Relaxed structures from a DFT study of a free-standing 0.41 nm thick (100) film of Au (Fm-3m); 2 atomic layers

They can include metastable forms, forms that only their symmetry keeps from distorting, and reference structures, such as a clean host or a free molecule. Many lattices were held, and may come from another functional.

A film (2 Au atoms), relaxed in PBEsol:
2
Lattice="2.9184 0 0 0 2.9184 0 0 0 17.1" pbc="T T F"
Au 1.459 1.459 7.58
Au 0 0 9.52

A film (2 Au atoms), relaxed in r2SCAN:
2
Lattice="2.9184 0 0 0 2.9184 0 0 0 17.1" pbc="T T F"
Au 1.459 1.459 7.544
Au 0 0 9.556
